Relaxed structures from a DFT study of AlClI3 adsorbed on Al-terminated Al3Ta(110)

They can include metastable forms and reference structures, such as a clean host or a free molecule. Learned potentials proposed many of the starting structures, and made any amorphous part.

A slab (Al67ClI3Ta18), relaxed in rev-vdW-DF2 with the first 48 atoms held:
89
Lattice="10.8783 0 0 -2.7196 12.8247 0 0 0 27.5" pbc="T T F"
Al 1.36 2.138 6
Al 4.079 2.138 6
Al 6.799 2.138 6
Al 9.518 2.138 6
Al -1.36 6.412 6
Al 1.36 6.412 6
Al 4.079 6.412 6
Al 6.799 6.412 6
Al -1.36 10.687 6
Al 1.36 10.687 6
Al 4.079 10.687 6
Al 6.799 10.687 6
Al 0 0 7.36
Ta 2.72 0 7.36
Al 5.439 0 7.36
Ta 8.159 0 7.36
Ta 0 4.275 7.36
Al 2.72 4.275 7.36
Ta 5.439 4.275 7.36
Al 8.159 4.275 7.36
Al 0 8.55 7.36
Ta 2.72 8.55 7.36
Al 5.439 8.55 7.36
Ta 8.159 8.55 7.36
Al 1.36 2.138 8.72
Al 4.079 2.138 8.72
Al 6.799 2.138 8.72
Al 9.518 2.138 8.72
Al -1.36 6.412 8.72
Al 1.36 6.412 8.72
Al 4.079 6.412 8.72
Al 6.799 6.412 8.72
Al -1.36 10.687 8.72
Al 1.36 10.687 8.72
Al 4.079 10.687 8.72
Al 6.799 10.687 8.72
Ta 0 0 10.079
Al 2.72 0 10.079
Ta 5.439 0 10.079
Al 8.159 0 10.079
Al 0 4.275 10.079
Ta 2.72 4.275 10.079
Al 5.439 4.275 10.079
Ta 8.159 4.275 10.079
Ta 0 8.55 10.079
Al 2.72 8.55 10.079
Ta 5.439 8.55 10.079
Al 8.159 8.55 10.079
Al 1.359 2.139 11.396
Al 4.081 2.141 11.404
Al 6.801 2.137 11.421
Al 9.517 2.134 11.425
Al 1.361 6.412 11.414
Al 4.082 6.415 11.416
Al 6.799 6.412 11.419
Al 9.516 6.407 11.416
Al -1.363 10.683 11.409
Al 1.36 10.684 11.412
Al 4.08 10.688 11.402
Al 6.799 10.688 11.427
Ta 2.717 0.001 12.782
Ta 0.004 4.261 12.784
Ta 5.439 4.266 12.799
Ta 2.72 8.552 12.791
Ta 8.161 8.557 12.796
Ta 5.434 12.823 12.755
Al 5.437 0.007 12.975
Al 10.868 -0.001 13.011
Al 8.16 4.242 13.044
Al 2.722 4.285 12.991
Al 0.002 8.545 13.001
Al 5.443 8.574 13.027
Al 1.369 2.143 14.02
Al 4.075 2.138 14.034
Al -1.356 10.683 14.041
Al 4.067 10.717 14.03
Al 6.795 2.079 14.106
Al 9.513 2.111 14.13
Al 1.355 6.403 14.053
Al 4.084 6.411 14.057
Al 6.802 6.412 14.059
Al 9.516 6.408 14.054
Al 1.36 10.694 14.055
Al 6.785 10.718 14.139
I 6.169 0.843 17.013
I 10.089 2.071 16.997
I 6.631 10.726 17.077
Al 8.494 0.226 17.919
Cl 8.559 0.184 20.027

A slab (Al67ClI3Ta18), relaxed in rev-vdW-DF2 with the first 48 atoms held:
89
Lattice="10.8783 0 0 -2.7196 12.8247 0 0 0 27.5" pbc="T T F"
Al 1.36 2.138 6
Al 4.079 2.138 6
Al 6.799 2.138 6
Al 9.518 2.138 6
Al -1.36 6.412 6
Al 1.36 6.412 6
Al 4.079 6.412 6
Al 6.799 6.412 6
Al -1.36 10.687 6
Al 1.36 10.687 6
Al 4.079 10.687 6
Al 6.799 10.687 6
Al 0 0 7.36
Ta 2.72 0 7.36
Al 5.439 0 7.36
Ta 8.159 0 7.36
Ta 0 4.275 7.36
Al 2.72 4.275 7.36
Ta 5.439 4.275 7.36
Al 8.159 4.275 7.36
Al 0 8.55 7.36
Ta 2.72 8.55 7.36
Al 5.439 8.55 7.36
Ta 8.159 8.55 7.36
Al 1.36 2.138 8.72
Al 4.079 2.138 8.72
Al 6.799 2.138 8.72
Al 9.518 2.138 8.72
Al -1.36 6.412 8.72
Al 1.36 6.412 8.72
Al 4.079 6.412 8.72
Al 6.799 6.412 8.72
Al -1.36 10.687 8.72
Al 1.36 10.687 8.72
Al 4.079 10.687 8.72
Al 6.799 10.687 8.72
Ta 0 0 10.079
Al 2.72 0 10.079
Ta 5.439 0 10.079
Al 8.159 0 10.079
Al 0 4.275 10.079
Ta 2.72 4.275 10.079
Al 5.439 4.275 10.079
Ta 8.159 4.275 10.079
Ta 0 8.55 10.079
Al 2.72 8.55 10.079
Ta 5.439 8.55 10.079
Al 8.159 8.55 10.079
Al 1.358 2.131 11.415
Al 4.079 2.14 11.416
Al 6.799 2.143 11.415
Al 9.519 2.133 11.418
Al -1.361 6.413 11.402
Al 1.359 6.409 11.414
Al 4.082 6.408 11.407
Al 6.798 6.413 11.428
Al -1.361 10.687 11.424
Al 1.358 10.691 11.399
Al 4.08 10.69 11.396
Al 6.8 10.684 11.423
Ta -0.001 4.272 12.794
Ta 5.436 4.288 12.795
Ta 2.721 8.551 12.782
Ta 8.162 8.551 12.752
Ta 0 12.813 12.794
Ta 5.436 12.811 12.79
Al 5.437 0.014 12.99
Al 2.716 4.272 13.001
Al 8.155 4.297 13.032
Al 0 8.559 12.978
Al 5.447 8.551 13.005
Al 8.157 12.785 13.049
Al -1.352 6.441 14.03
Al 4.075 6.409 14.039
Al 1.364 10.691 14.026
Al 4.064 10.695 14.016
Al 1.359 2.129 14.054
Al 4.08 2.139 14.056
Al 6.801 2.135 14.057
Al 9.514 2.128 14.055
Al 1.358 6.418 14.056
Al 6.812 6.452 14.134
Al -1.356 10.63 14.118
Al 6.798 10.654 14.131
Cl 6.341 10.551 16.655
I -0.864 9.707 17.001
I 6.878 6.702 17.087
Al 7.618 9.115 17.762
I 7.31 9.374 20.22

A slab (Al67ClI3Ta18), relaxed in rev-vdW-DF2 with the first 48 atoms held:
89
Lattice="10.8783 0 0 -2.7196 12.8247 0 0 0 27.5" pbc="T T F"
Al 1.36 2.138 6
Al 4.079 2.138 6
Al 6.799 2.138 6
Al 9.518 2.138 6
Al -1.36 6.412 6
Al 1.36 6.412 6
Al 4.079 6.412 6
Al 6.799 6.412 6
Al -1.36 10.687 6
Al 1.36 10.687 6
Al 4.079 10.687 6
Al 6.799 10.687 6
Al 0 0 7.36
Ta 2.72 0 7.36
Al 5.439 0 7.36
Ta 8.159 0 7.36
Ta 0 4.275 7.36
Al 2.72 4.275 7.36
Ta 5.439 4.275 7.36
Al 8.159 4.275 7.36
Al 0 8.55 7.36
Ta 2.72 8.55 7.36
Al 5.439 8.55 7.36
Ta 8.159 8.55 7.36
Al 1.36 2.138 8.72
Al 4.079 2.138 8.72
Al 6.799 2.138 8.72
Al 9.518 2.138 8.72
Al -1.36 6.412 8.72
Al 1.36 6.412 8.72
Al 4.079 6.412 8.72
Al 6.799 6.412 8.72
Al -1.36 10.687 8.72
Al 1.36 10.687 8.72
Al 4.079 10.687 8.72
Al 6.799 10.687 8.72
Ta 0 0 10.079
Al 2.72 0 10.079
Ta 5.439 0 10.079
Al 8.159 0 10.079
Al 0 4.275 10.079
Ta 2.72 4.275 10.079
Al 5.439 4.275 10.079
Ta 8.159 4.275 10.079
Ta 0 8.55 10.079
Al 2.72 8.55 10.079
Ta 5.439 8.55 10.079
Al 8.159 8.55 10.079
Al 1.358 2.134 11.414
Al 4.08 2.134 11.415
Al 6.801 2.14 11.408
Al 9.516 2.14 11.413
Al 1.359 6.412 11.397
Al 4.08 6.412 11.393
Al 6.801 6.416 11.426
Al 9.516 6.415 11.428
Al -1.36 10.685 11.417
Al 1.359 10.689 11.414
Al 4.08 10.691 11.417
Al 6.799 10.688 11.417
Ta 8.159 0.021 12.797
Ta 0.004 4.282 12.772
Ta 5.435 4.284 12.77
Ta 2.72 8.55 12.787
Ta 8.159 8.541 12.785
Ta 0 12.822 12.793
Al 0 0.006 13.013
Al 5.438 0.006 13.009
Al 2.72 4.26 12.981
Al 8.159 4.305 13.024
Al -0.004 8.53 13.017
Al 5.443 8.541 13.011
Al 1.373 6.393 14.014
Al 4.069 6.394 14.012
Al 1.36 2.154 14.055
Al 4.078 2.152 14.056
Al 6.789 2.162 14.059
Al 9.526 2.166 14.072
Al -1.355 6.413 14.148
Al 6.787 6.426 14.133
Al -1.366 10.677 14.055
Al 1.361 10.686 14.053
Al 4.086 10.695 14.058
Al 6.798 10.686 14.058
Cl -0.94 6.434 16.69
I 8.237 2.924 17.039
I 6.21 6.649 17.044
Al 8.344 5.39 17.815
I 8.724 5.577 20.267

A slab (Al67ClI3Ta18), relaxed in rev-vdW-DF2 with the first 48 atoms held:
89
Lattice="10.8783 0 0 -2.7196 12.8247 0 0 0 27.5" pbc="T T F"
Al 1.36 2.138 6
Al 4.079 2.138 6
Al 6.799 2.138 6
Al 9.518 2.138 6
Al -1.36 6.412 6
Al 1.36 6.412 6
Al 4.079 6.412 6
Al 6.799 6.412 6
Al -1.36 10.687 6
Al 1.36 10.687 6
Al 4.079 10.687 6
Al 6.799 10.687 6
Al 0 0 7.36
Ta 2.72 0 7.36
Al 5.439 0 7.36
Ta 8.159 0 7.36
Ta 0 4.275 7.36
Al 2.72 4.275 7.36
Ta 5.439 4.275 7.36
Al 8.159 4.275 7.36
Al 0 8.55 7.36
Ta 2.72 8.55 7.36
Al 5.439 8.55 7.36
Ta 8.159 8.55 7.36
Al 1.36 2.138 8.72
Al 4.079 2.138 8.72
Al 6.799 2.138 8.72
Al 9.518 2.138 8.72
Al -1.36 6.412 8.72
Al 1.36 6.412 8.72
Al 4.079 6.412 8.72
Al 6.799 6.412 8.72
Al -1.36 10.687 8.72
Al 1.36 10.687 8.72
Al 4.079 10.687 8.72
Al 6.799 10.687 8.72
Ta 0 0 10.079
Al 2.72 0 10.079
Ta 5.439 0 10.079
Al 8.159 0 10.079
Al 0 4.275 10.079
Ta 2.72 4.275 10.079
Al 5.439 4.275 10.079
Ta 8.159 4.275 10.079
Ta 0 8.55 10.079
Al 2.72 8.55 10.079
Ta 5.439 8.55 10.079
Al 8.159 8.55 10.079
Al 1.355 2.137 11.409
Al 4.08 2.137 11.406
Al 6.805 2.138 11.407
Al 9.519 2.138 11.411
Al -1.355 6.412 11.418
Al 1.364 6.413 11.428
Al 4.075 6.412 11.431
Al 6.794 6.412 11.421
Al -1.354 10.688 11.419
Al 1.363 10.687 11.431
Al 4.075 10.687 11.432
Al 6.795 10.688 11.419
Ta 2.712 0.004 12.775
Ta 8.169 0.002 12.762
Ta -0.006 4.279 12.767
Ta 5.449 4.264 12.771
Ta 8.158 8.55 12.781
Al 5.441 0.01 12.93
Al 2.722 4.264 12.931
Ta 2.717 8.55 12.892
Al 0.001 0.006 13.001
Al 8.161 4.27 13.001
Al 5.45 8.548 13.035
Al -0.014 8.553 13.007
Al 6.802 2.127 14.048
Al 9.521 2.139 14.046
Al 1.36 2.147 14.051
Al 4.08 2.136 14.052
Al 1.319 6.336 14.136
Al 4.127 6.326 14.141
Al 6.82 6.399 14.065
Al 9.503 6.41 14.07
Al -1.377 10.693 14.071
Al 6.818 10.7 14.063
Al 1.32 10.767 14.146
Al 4.125 10.771 14.144
Al 2.683 8.547 15.612
I 2.739 5.385 16.449
I 2.736 11.756 16.438
Cl 4.464 8.574 16.868
I 0.435 8.571 16.983
